Relaxed structures from a DFT study of these cases:
- Cl on S's site with added H near the interface of amorphous HfO2 on monolayer MoS2
- Cl on S's site near the interface of amorphous HfO2 on monolayer MoS2

They can include metastable forms and reference structures, such as a clean host or a free molecule. Learned potentials proposed many of the starting structures, and made any amorphous part.

A periodic cell (ClH9Hf46Mo16O96S31, charge -2), relaxed in r2SCAN+rVV10:
199
Lattice="12.6898 0 0 0 10.9897 0 0 0 19.6023" pbc="T T T"
S 7.726 1.442 1.23
S 10.942 6.894 1.418
S 1.425 1.438 1.514
S 10.931 1.416 1.528
S 4.54 1.459 1.546
S 6.123 4.184 1.514
S 9.337 4.167 1.488
S 12.522 4.154 1.5
S 1.411 6.923 1.49
S 7.728 6.945 1.451
S 4.54 6.984 1.526
S 2.99 9.724 1.511
S 12.556 9.681 1.453
S 6.145 9.769 1.51
S 9.394 9.763 1.48
S 3.014 4.181 1.571
Mo 6.29 0.716 2.963
Mo 9.147 0.676 3.003
Mo 7.731 3.129 2.995
Mo 12.502 6.005 3.035
Mo 6.149 6.067 3.043
Mo 9.338 6.05 3.002
Mo 10.995 8.71 2.98
Mo 1.407 8.754 3.041
Mo 7.759 8.792 2.983
Mo 2.941 0.526 3.105
Mo 12.55 0.478 3.056
Mo 4.574 3.249 3.122
Mo 1.401 3.261 3.098
Mo 10.924 3.263 3.061
Mo 2.985 6.045 3.083
Mo 4.546 8.806 3.07
S 9.368 9.723 4.466
S 6.195 9.788 4.539
S 1.348 1.429 4.641
S 10.863 1.388 4.606
S 6.22 4.216 4.595
S 9.288 4.192 4.565
S 12.482 4.196 4.622
S 1.385 6.932 4.614
S 10.903 6.926 4.569
S 4.593 6.972 4.621
S 7.762 6.987 4.555
S 12.514 9.633 4.571
S 2.964 9.665 4.632
S 2.999 4.217 4.657
S 7.686 1.5 4.755
Cl 4.431 1.489 4.902
H 8.971 10.108 6.584
H 11.451 7.348 6.713
H 5.005 1.274 7.129
H 8.967 3.4 7.11
H 6.297 5.459 7.236
O 2.476 1.965 7.314
O 11.922 10.64 7.315
O 9.148 10.693 7.34
Hf 10.71 1.148 7.411
O 12.034 2.55 7.438
O 12.16 7.447 7.374
O 6.689 6.286 7.546
O 1.589 4.698 7.647
O 3.649 6.543 7.63
O 5.354 3.793 7.804
O 8.908 2.872 7.93
O 4.242 9.766 7.882
O 1.834 9.652 7.961
O 5.171 1.089 8.071
Hf 3.605 4.652 8.252
Hf 2.886 0.361 8.351
Hf 1.024 2.819 8.391
O 11.021 4.942 8.362
Hf 12.575 9.206 8.42
O 7.534 8.911 8.485
Hf 0.099 5.773 8.564
Hf 3.234 8.121 8.644
Hf 6.736 2.672 8.672
Hf 5.968 10.108 8.817
O 1.3 7.42 9.101
O 7.409 0.637 9.192
O 1.01 1.03 9.31
Hf 7.188 6.953 9.266
O 10.376 0.729 9.364
O 9.12 6.416 9.412
O 10.68 8.835 9.426
Hf 9.072 10.04 9.363
O 2.968 3.179 9.607
Hf 9.611 4.388 9.606
O 7.451 4.457 9.571
O 5.286 8.027 9.563
O 0.59 4.215 9.958
O 3.687 5.536 10.137
O 3.148 0.152 10.328
O 12.146 6.517 10.429
O 0.444 9.638 10.366
O 5.932 2.525 10.477
O 11.088 3.179 10.601
O 5.744 10.534 10.73
O 3.05 8.257 10.774
O 8.415 8.508 10.85
O 8.497 2.612 10.911
Hf 10.185 7.336 10.957
O 6.487 6.198 11.128
Hf 1.126 0.474 11.225
Hf 0.861 7.864 11.194
Hf 10.26 1.531 11.264
Hf 4.601 6.928 11.317
O 8.812 10.912 11.276
Hf 7.039 1.028 11.41
Hf 2.878 4.002 11.434
O 10.223 5.323 11.399
Hf 6.808 4.133 11.584
Hf 12.163 4.665 11.657
Hf 4.017 10.155 11.867
O 1.473 5.48 11.96
O 1.757 2.275 12.091
O 11.625 8.228 12.131
O 11.995 0.725 12.151
O 4.842 4.238 12.263
O 5.232 8.582 12.477
O 2.067 10.235 12.508
Hf 8.223 9.268 12.76
O 4.578 0.606 13.014
O 6.846 2.409 13.02
O 8.178 4.638 13.031
O 9.262 7.372 12.993
O 3.732 6.541 13.142
O 1.496 7.888 13.053
O 7.118 10.862 13.182
O 9.767 1.687 13.251
O 12.297 3.571 13.368
O 9.927 9.816 13.491
O 2.741 4.031 13.667
O 12.175 6.143 13.658
Hf 1.761 6.075 14.01
Hf 11.141 0.356 14.12
Hf 1.304 2.587 14.149
Hf 11.032 7.934 14.077
O 6.002 5.936 14.164
Hf 8.506 2.977 14.322
Hf 5.018 7.741 14.343
Hf 4.608 4.468 14.449
Hf 8.039 6.264 14.392
O 7.169 8.291 14.388
Hf 1.584 9.445 14.409
Hf 5.899 0.867 14.484
O 12.231 9.595 14.522
O 1.697 0.535 14.661
O 3.543 9.091 14.839
O 4.75 2.483 15.097
O 9.98 6.153 15.136
Hf 11.545 4.773 15.186
O 12.419 1.748 15.323
O 0.916 4.565 15.332
O 10.176 3.252 15.439
O 1.321 7.532 15.393
O 7.782 4.514 15.496
O 3.409 5.832 15.47
O 7.496 1.762 15.581
O 5.683 10.273 15.681
O 10.162 0.519 15.783
O 9.92 8.686 15.856
O 2.225 2.596 16.099
O 5.224 7.766 16.347
O 11.965 6.539 16.429
O 5.263 4.495 16.55
O 7.841 6.902 16.46
Hf 7.072 8.856 16.641
O 1.619 9.67 16.641
Hf 1.257 0.715 16.713
Hf 3.894 9.515 16.865
Hf 11.198 2.071 17.034
Hf 4.199 2.474 17.079
Hf 10.149 7.106 17.128
O 8.067 10.516 17.093
O 11.804 4.074 17.15
O 3.319 0.524 17.264
Hf 1.195 3.985 17.308
Hf 7.198 5.046 17.335
Hf 0.797 7.731 17.274
O 12.055 0.107 17.366
Hf 10.232 10.182 17.357
Hf 3.788 5.996 17.453
Hf 7.692 1.499 17.621
O 1.6 5.927 17.837
O 3.036 7.913 17.779
O 5.739 1.613 17.897
O 11.569 8.472 17.919
O 0.511 2.199 17.989
O 3.22 4.013 18.019
O 7.872 3.404 18.064
O 5.641 9.328 18.142
O 9.744 1.218 18.165
O 9.138 5.648 18.21
O 8.893 8.509 18.222
O 5.657 6.025 18.479
H 9.485 4.968 18.807
H 5.831 9.858 18.935
H 8.793 8.455 19.184
H 5.784 6.577 19.264

A periodic cell (ClH9Hf46Mo16O96S31, charge -2), relaxed in r2SCAN+rVV10:
199
Lattice="12.6898 0 0 0 10.9897 0 0 0 19.6023" pbc="T T T"
S 6.09 4.186 1.417
S 7.597 1.381 1.527
S 9.263 4.133 1.495
S 12.418 4.127 1.513
S 2.842 4.16 1.481
S 1.291 6.907 1.479
S 4.441 6.931 1.498
S 7.65 6.924 1.46
S 10.826 6.899 1.472
S 2.881 9.695 1.531
S 9.231 9.694 1.514
S 12.413 9.671 1.494
S 1.322 1.379 1.565
S 4.446 1.384 1.56
S 10.819 1.402 1.565
S 6.047 9.714 1.564
Mo 4.514 3.294 2.912
Mo 7.632 3.266 3.017
Mo 2.874 5.982 3.04
Mo 6.066 5.994 3.007
Mo 9.227 5.986 3.021
Mo 12.408 5.98 3.042
Mo 7.65 8.723 3.048
Mo 10.821 8.733 3.031
Mo 9.203 0.489 3.094
Mo 12.406 0.469 3.104
Mo 1.309 3.23 3.091
Mo 10.828 3.253 3.09
Mo 1.291 8.714 3.051
Mo 4.461 8.733 3.066
Mo 2.892 0.474 3.16
Mo 6.001 0.513 3.16
S 10.787 1.404 4.649
S 7.628 1.464 4.638
S 2.969 4.121 4.587
S 6.04 4.144 4.564
S 9.206 4.174 4.601
S 12.418 4.178 4.633
S 1.302 6.876 4.612
S 4.484 6.88 4.586
S 7.643 6.886 4.584
S 10.8 6.895 4.575
S 2.859 9.578 4.642
S 6.065 9.598 4.63
S 9.23 9.615 4.602
S 12.402 9.601 4.607
S 1.269 1.399 4.657
Cl 4.431 1.077 5.058
H 11.328 7.437 6.925
H 6.873 10.932 6.894
H 9.069 3.431 7.15
H 8.233 10.811 7.055
O 2.41 2.008 7.223
O 11.928 10.652 7.303
O 12.031 2.579 7.353
H 6.305 5.487 7.376
O 12.174 7.498 7.39
O 9.191 10.754 7.368
Hf 10.72 1.159 7.542
O 6.765 6.33 7.536
O 1.551 4.738 7.612
O 3.599 6.616 7.563
O 5.324 3.934 7.748
O 8.968 2.852 7.926
O 4.303 9.78 7.873
O 1.911 9.746 8.004
Hf 3.569 4.731 8.207
Hf 3.071 0.511 8.328
O 5.07 1.202 8.306
Hf 1.004 2.83 8.35
O 11.059 4.959 8.401
Hf 12.679 9.276 8.438
Hf 6.57 2.642 8.637
Hf 0.117 5.822 8.579
O 7.565 8.975 8.559
Hf 6.055 10.372 8.572
Hf 3.293 8.168 8.675
O 1.322 7.479 9.1
O 7.534 0.795 9.253
O 1.011 1.1 9.327
Hf 7.185 7.064 9.268
O 9.114 6.401 9.447
O 10.715 8.833 9.432
Hf 9.128 10.053 9.41
O 10.51 0.705 9.464
O 3 3.173 9.53
O 7.456 4.402 9.555
Hf 9.596 4.383 9.626
O 5.238 7.855 9.579
O 0.707 4.251 10
O 3.603 5.577 10.088
O 3.134 0.178 10.318
O 12.177 6.529 10.448
O 0.458 9.668 10.397
O 5.934 2.572 10.518
O 11.158 3.191 10.583
O 5.809 10.569 10.647
O 3.075 8.261 10.825
O 8.473 8.532 10.876
O 8.582 2.692 11.028
Hf 10.208 7.337 10.952
O 6.564 6.224 11.138
Hf 1.173 0.486 11.216
Hf 0.901 7.882 11.202
Hf 10.306 1.575 11.319
Hf 2.798 4.025 11.339
Hf 4.637 6.83 11.336
O 8.867 10.944 11.305
Hf 7.059 1.05 11.37
O 10.25 5.322 11.417
Hf 6.838 4.169 11.549
Hf 12.184 4.683 11.654
Hf 4.095 10.132 11.747
O 1.484 5.548 11.973
O 1.757 2.308 12.08
O 11.647 8.242 12.14
O 12.045 0.756 12.215
O 4.828 4.436 12.181
O 5.298 8.56 12.434
O 2.138 10.252 12.505
Hf 8.271 9.313 12.758
O 4.585 0.57 12.979
O 6.828 2.458 13.021
O 8.191 4.691 13.041
O 9.293 7.398 13.01
O 1.49 7.915 13.074
O 3.751 6.604 13.243
O 7.148 10.899 13.161
O 9.816 1.702 13.308
O 12.307 3.596 13.378
O 9.971 9.844 13.519
O 2.762 4.054 13.621
O 12.197 6.164 13.685
Hf 1.781 6.098 14.018
Hf 11.194 0.367 14.142
Hf 1.33 2.617 14.133
Hf 11.073 7.957 14.067
O 6.025 5.999 14.202
Hf 8.534 3.023 14.265
Hf 5.075 7.832 14.319
Hf 5.888 0.901 14.41
Hf 4.615 4.529 14.407
Hf 8.07 6.297 14.394
O 7.226 8.345 14.406
Hf 1.629 9.483 14.384
O 12.273 9.606 14.559
O 1.722 0.568 14.661
O 3.57 9.118 14.855
O 4.776 2.537 15.066
Hf 11.566 4.79 15.193
O 10.011 6.187 15.154
O 12.455 1.775 15.347
O 0.935 4.567 15.326
O 1.379 7.555 15.41
O 7.524 1.794 15.516
O 10.186 3.28 15.464
O 7.83 4.54 15.504
O 3.381 5.75 15.523
O 5.728 10.298 15.633
O 10.193 0.547 15.816
O 9.944 8.728 15.884
O 2.277 2.619 16.093
O 12.006 6.552 16.448
O 5.256 7.811 16.358
O 7.866 6.941 16.476
O 5.308 4.511 16.573
Hf 7.101 8.901 16.596
Hf 1.299 0.741 16.712
O 1.658 9.7 16.66
Hf 3.913 9.528 16.854
Hf 11.235 2.099 17.04
Hf 4.254 2.499 17.05
Hf 10.186 7.131 17.12
O 11.844 4.092 17.168
O 8.091 10.539 17.155
O 3.368 0.554 17.26
Hf 1.244 4.003 17.294
Hf 7.221 5.074 17.321
Hf 0.842 7.747 17.272
O 12.089 0.142 17.407
Hf 10.275 10.202 17.365
Hf 7.754 1.561 17.486
Hf 3.817 5.998 17.459
O 3.076 7.928 17.8
O 5.809 1.599 17.872
O 1.64 5.936 17.868
O 11.618 8.493 17.936
O 0.571 2.228 18.007
O 3.271 4.007 18.04
O 7.858 3.439 18.119
O 5.67 9.443 18.134
O 9.758 1.281 18.188
O 9.184 5.666 18.215
O 8.958 8.523 18.251
O 5.695 6.09 18.486
H 5.863 10.27 18.598
H 9.551 4.906 18.682
H 5.855 6.806 19.113
H 8.824 8.372 19.193

A periodic cell (ClH9Hf46Mo16O96S31, charge -2), relaxed in r2SCAN+rVV10:
199
Lattice="12.6898 0 0 0 10.9897 0 0 0 19.6023" pbc="T T T"
S 6.735 1.399 1.335
S 3.544 1.385 1.434
S 5.18 4.109 1.422
S 8.421 4.168 1.425
S 6.777 6.877 1.429
S 5.13 9.591 1.419
S 0.38 1.394 1.53
S 9.922 1.402 1.54
S 1.984 4.124 1.512
S 11.545 4.151 1.508
S 0.41 6.902 1.499
S 3.545 6.881 1.471
S 9.951 6.914 1.482
S 1.977 9.646 1.484
S 8.353 9.715 1.482
S 11.513 9.675 1.512
Mo 5.209 0.412 2.879
Mo 6.885 3.202 2.885
Mo 1.992 0.476 3.043
Mo 8.201 0.59 3.014
Mo 3.61 3.196 3.011
Mo 2.005 5.963 3.05
Mo 5.183 5.957 2.971
Mo 8.354 5.973 3.012
Mo 3.584 8.714 3.021
Mo 6.723 8.717 2.969
Mo 9.922 8.744 3.033
Mo 11.496 0.484 3.097
Mo 0.419 3.226 3.089
Mo 9.938 3.266 3.06
Mo 11.524 5.99 3.058
Mo 0.412 8.726 3.054
S 3.697 1.346 4.523
S 5.279 4.076 4.481
S 6.744 6.893 4.529
S 8.239 9.704 4.522
S 0.412 1.386 4.631
S 9.794 1.422 4.648
S 2.065 4.127 4.611
S 8.31 4.103 4.59
S 11.52 4.172 4.627
S 0.436 6.89 4.612
S 3.631 6.871 4.568
S 9.897 6.907 4.59
S 2.018 9.634 4.6
S 11.5 9.618 4.603
S 5.217 9.686 4.556
Cl 6.447 1.623 6.316
H 8.117 10.182 6.661
H 10.674 7.377 6.815
H 8.43 3.389 7.21
H 4.398 1.209 7.272
O 1.747 1.973 7.262
H 5.585 5.466 7.315
O 11.295 10.714 7.333
O 11.346 2.579 7.386
O 11.457 7.484 7.377
O 8.589 10.612 7.386
Hf 10.018 1.179 7.476
O 6.003 6.309 7.549
O 0.9 4.738 7.633
O 2.951 6.592 7.64
O 4.655 3.878 7.839
O 3.563 9.791 7.866
O 1.158 9.689 7.976
O 8.409 2.902 8.056
O 4.341 1.118 8.244
Hf 2.91 4.702 8.28
Hf 2.206 0.418 8.358
Hf 0.326 2.854 8.352
O 10.355 4.997 8.379
Hf 11.892 9.251 8.423
O 6.848 8.938 8.493
Hf 6.067 2.685 8.576
Hf 12.12 5.816 8.583
Hf 2.548 8.171 8.652
Hf 5.269 10.132 8.847
O 0.61 7.474 9.108
O 6.747 0.621 9.239
O 0.325 1.096 9.323
Hf 6.512 6.986 9.266
O 9.732 0.716 9.412
O 8.439 6.439 9.437
Hf 8.393 10.042 9.396
O 6.802 4.449 9.539
O 10.012 8.837 9.451
O 2.279 3.198 9.595
Hf 8.949 4.411 9.625
O 4.601 8.063 9.578
O 12.609 4.253 9.95
O 2.982 5.566 10.158
O 2.434 0.166 10.348
O 12.436 9.688 10.367
O 5.279 2.533 10.454
O 11.486 6.546 10.462
O 10.437 3.194 10.61
O 2.365 8.284 10.789
O 5.032 10.562 10.754
O 7.73 8.525 10.864
O 7.85 2.645 10.96
Hf 9.515 7.352 10.97
O 5.792 6.199 11.099
Hf 0.438 0.51 11.224
Hf 0.177 7.924 11.202
Hf 9.59 1.558 11.286
Hf 3.918 6.949 11.323
O 8.157 10.928 11.309
Hf 6.37 1.05 11.375
Hf 2.203 4.007 11.435
O 9.567 5.345 11.427
Hf 6.124 4.13 11.54
Hf 11.502 4.682 11.662
Hf 3.311 10.17 11.876
O 0.803 5.471 11.984
O 1.072 2.301 12.103
O 11.321 0.752 12.188
O 10.947 8.266 12.15
O 4.163 4.253 12.262
O 4.545 8.6 12.483
O 1.348 10.237 12.509
Hf 7.552 9.305 12.762
O 3.818 0.622 13.049
O 6.157 2.425 13.01
O 7.481 4.669 13.018
O 8.585 7.398 13
O 0.815 7.892 13.062
O 3.061 6.555 13.158
O 6.403 10.875 13.151
O 9.098 1.705 13.278
O 11.616 3.59 13.388
O 9.247 9.842 13.518
O 2.071 4.042 13.684
O 11.5 6.164 13.677
Hf 1.085 6.085 14.018
Hf 10.468 0.374 14.132
Hf 10.354 7.951 14.083
Hf 0.625 2.606 14.156
O 5.324 5.971 14.18
Hf 7.828 3.013 14.284
Hf 4.341 7.772 14.344
Hf 5.198 0.894 14.44
Hf 3.933 4.494 14.446
Hf 7.361 6.285 14.385
O 6.497 8.32 14.391
Hf 0.889 9.458 14.409
O 11.544 9.608 14.552
O 1.009 0.549 14.67
O 2.847 9.097 14.831
O 4.078 2.514 15.108
O 9.302 6.176 15.139
Hf 10.866 4.788 15.193
O 11.742 1.766 15.343
O 0.239 4.577 15.344
O 0.636 7.544 15.403
O 6.817 1.792 15.541
O 9.486 3.276 15.451
O 7.108 4.534 15.492
O 2.73 5.846 15.487
O 5.005 10.284 15.618
O 9.479 0.544 15.798
O 9.237 8.711 15.865
O 1.556 2.606 16.111
O 11.283 6.545 16.45
O 4.548 7.804 16.363
O 7.159 6.932 16.456
O 4.587 4.517 16.563
Hf 6.388 8.892 16.598
O 0.928 9.687 16.648
Hf 0.573 0.73 16.72
Hf 3.197 9.527 16.841
Hf 10.519 2.094 17.04
Hf 3.528 2.478 17.08
Hf 9.465 7.124 17.127
O 7.379 10.54 17.106
O 11.13 4.087 17.162
O 2.639 0.537 17.265
Hf 0.525 3.997 17.314
Hf 6.506 5.076 17.322
Hf 0.117 7.741 17.279
O 11.367 0.131 17.393
Hf 9.551 10.198 17.352
Hf 7.029 1.546 17.538
Hf 3.108 6.009 17.467
O 2.357 7.932 17.78
O 5.076 1.565 17.877
O 0.929 5.938 17.858
O 10.891 8.488 17.927
O 12.53 2.218 18.003
O 2.555 4.018 18.03
O 7.13 3.434 18.1
O 4.95 9.477 18.093
O 9.042 1.263 18.169
O 8.46 5.654 18.194
O 8.224 8.527 18.221
O 4.982 6.078 18.476
H 5.126 10.316 18.544
H 8.807 4.945 18.753
H 5.152 6.635 19.246
H 8.103 8.496 19.181

A periodic cell (ClH9Hf46Mo16O96S31, charge -2), relaxed in r2SCAN+rVV10:
199
Lattice="12.6898 0 0 0 10.9897 0 0 0 19.6023" pbc="T T T"
S 4.261 0.815 1.356
S 7.491 0.828 1.386
S 2.597 3.609 1.387
S 5.862 3.598 1.354
S 4.211 6.327 1.432
S 5.889 8.968 1.399
S 10.658 0.845 1.536
S 9.066 3.605 1.473
S 12.197 3.604 1.487
S 7.485 6.327 1.468
S 1.069 6.373 1.483
S 10.637 6.37 1.519
S 12.215 9.116 1.547
S 2.672 9.18 1.545
S 1.171 0.785 1.571
S 9.056 9.093 1.577
Mo 4.207 2.68 2.82
Mo 5.834 10.823 2.83
Mo 1.111 2.69 3.028
Mo 7.417 2.669 2.951
Mo 2.66 5.405 2.992
Mo 5.846 5.395 2.953
Mo 9.034 5.423 3.044
Mo 4.29 8.149 2.989
Mo 7.435 8.133 3.044
Mo 10.623 2.701 3.055
Mo 12.211 5.432 3.061
Mo 1.097 8.162 3.072
Mo 10.639 8.178 3.099
Mo 9.021 10.949 3.056
Mo 12.207 10.924 3.113
Mo 2.881 0.031 3.156
S 7.29 0.83 4.49
S 2.749 3.544 4.528
S 5.769 3.509 4.46
S 4.277 6.301 4.525
S 5.825 9.114 4.532
S 1.14 0.871 4.628
S 8.971 3.578 4.569
S 12.229 3.605 4.601
S 1.13 6.315 4.613
S 7.401 6.288 4.57
S 10.613 6.327 4.631
S 2.726 9.062 4.597
S 8.997 9.093 4.612
S 12.239 9.094 4.642
S 10.597 0.901 4.654
Cl 4.094 0.63 5.525
H 4.885 9.344 6.627
H 8.951 10.234 6.658
H 11.447 7.514 6.88
H 8.983 3.505 7.104
O 2.516 2.265 7.278
H 6.359 5.658 7.393
O 12.255 7.589 7.406
O 9.273 10.82 7.356
O 12.101 10.808 7.352
Hf 10.835 1.27 7.457
O 4.648 9.596 7.536
O 6.707 6.533 7.622
O 12.169 2.638 7.663
O 1.656 4.838 7.722
O 3.702 6.806 7.682
O 5.407 4.046 7.788
Hf 3.247 0.579 7.916
O 8.944 3.002 7.938
O 2.06 9.821 7.894
O 5.246 1.229 8.172
Hf 3.677 4.912 8.248
O 11.128 5.094 8.391
Hf 0.104 9.367 8.429
Hf 1.206 2.929 8.547
O 7.54 9.184 8.53
Hf 0.186 5.938 8.58
Hf 6.67 2.779 8.653
Hf 3.356 8.359 8.788
Hf 5.986 10.455 8.95
O 1.396 7.614 9.122
O 7.53 0.861 9.25
Hf 7.236 7.266 9.308
O 10.487 0.894 9.39
O 9.166 6.582 9.405
O 10.782 9.017 9.408
Hf 9.144 10.222 9.389
O 1.577 1.146 9.454
O 3.145 3.389 9.619
O 7.507 4.572 9.573
Hf 9.644 4.565 9.598
O 5.323 8.152 9.729
O 3.921 10.563 9.716
O 0.817 4.388 10.124
O 3.667 5.778 10.133
O 12.212 6.672 10.419
O 0.572 9.812 10.378
O 5.998 2.7 10.529
O 11.206 3.382 10.596
O 8.522 8.706 10.834
Hf 10.259 7.53 10.921
O 3.106 8.321 10.94
O 6.196 10.542 10.941
O 8.613 2.847 10.998
O 6.642 6.407 11.161
Hf 0.955 7.979 11.224
O 8.934 0.132 11.303
Hf 1.133 0.631 11.303
Hf 10.33 1.754 11.268
Hf 2.795 4.244 11.372
O 10.269 5.51 11.401
Hf 4.697 6.939 11.431
Hf 7.16 1.268 11.484
Hf 6.882 4.353 11.559
Hf 12.195 4.879 11.691
Hf 4.254 10.181 11.684
O 1.502 5.825 11.998
O 1.804 2.463 12.1
O 11.701 8.413 12.108
O 12.043 0.914 12.165
O 4.884 4.677 12.2
O 2.329 10.53 12.406
O 5.348 8.698 12.509
Hf 8.279 9.516 12.735
O 4.799 0.749 12.805
O 6.874 2.699 13.044
O 8.237 4.889 13.044
O 9.325 7.613 12.989
O 1.535 8.178 13.091
O 7.355 0.192 13.311
O 9.863 1.942 13.267
O 3.784 6.784 13.309
O 12.36 3.797 13.391
O 10.004 10.035 13.481
O 2.787 4.279 13.623
O 12.234 6.375 13.693
Hf 11.102 8.185 14.047
Hf 11.183 0.582 14.137
Hf 1.809 6.334 14.056
Hf 1.377 2.829 14.151
O 6.069 6.2 14.228
Hf 8.575 3.237 14.299
Hf 5.915 1.106 14.41
Hf 4.639 4.755 14.447
Hf 8.118 6.513 14.393
Hf 5.116 8.022 14.404
O 7.265 8.551 14.416
Hf 1.681 9.713 14.394
O 12.323 9.851 14.49
O 1.791 0.783 14.627
O 3.596 9.305 14.877
O 4.781 2.733 15.053
O 10.06 6.42 15.144
Hf 11.608 5.018 15.225
O 12.499 1.961 15.333
O 0.975 4.795 15.347
O 1.366 7.789 15.418
O 7.525 2.039 15.542
O 10.243 3.494 15.464
O 7.892 4.769 15.513
O 3.415 5.984 15.57
O 5.735 10.486 15.59
O 10.209 0.775 15.794
O 10.036 8.951 15.848
O 2.308 2.839 16.098
O 5.304 8.035 16.422
O 12.037 6.738 16.499
O 7.923 7.172 16.475
O 5.346 4.712 16.57
Hf 7.137 9.13 16.62
O 1.676 9.92 16.64
Hf 1.326 0.958 16.709
Hf 3.941 9.754 16.878
Hf 11.274 2.311 17.041
Hf 4.29 2.713 17.057
Hf 10.216 7.359 17.12
O 8.136 10.776 17.083
O 3.391 0.772 17.239
O 11.889 4.291 17.182
Hf 1.284 4.215 17.321
Hf 7.266 5.299 17.334
Hf 0.866 7.964 17.297
Hf 10.305 10.421 17.344
O 12.115 0.351 17.379
Hf 7.774 1.775 17.514
Hf 3.848 6.214 17.522
O 3.093 8.151 17.798
O 5.823 1.782 17.871
O 1.674 6.154 17.877
O 11.64 8.717 17.929
O 0.61 2.424 17.999
O 3.309 4.223 18.047
O 7.865 3.652 18.116
O 5.697 9.786 18.111
O 9.791 1.507 18.165
O 9.237 5.857 18.181
O 8.979 8.777 18.206
O 5.754 6.316 18.479
H 5.847 10.657 18.514
H 9.613 5.138 18.701
H 5.92 6.935 19.201
H 8.906 8.746 19.181
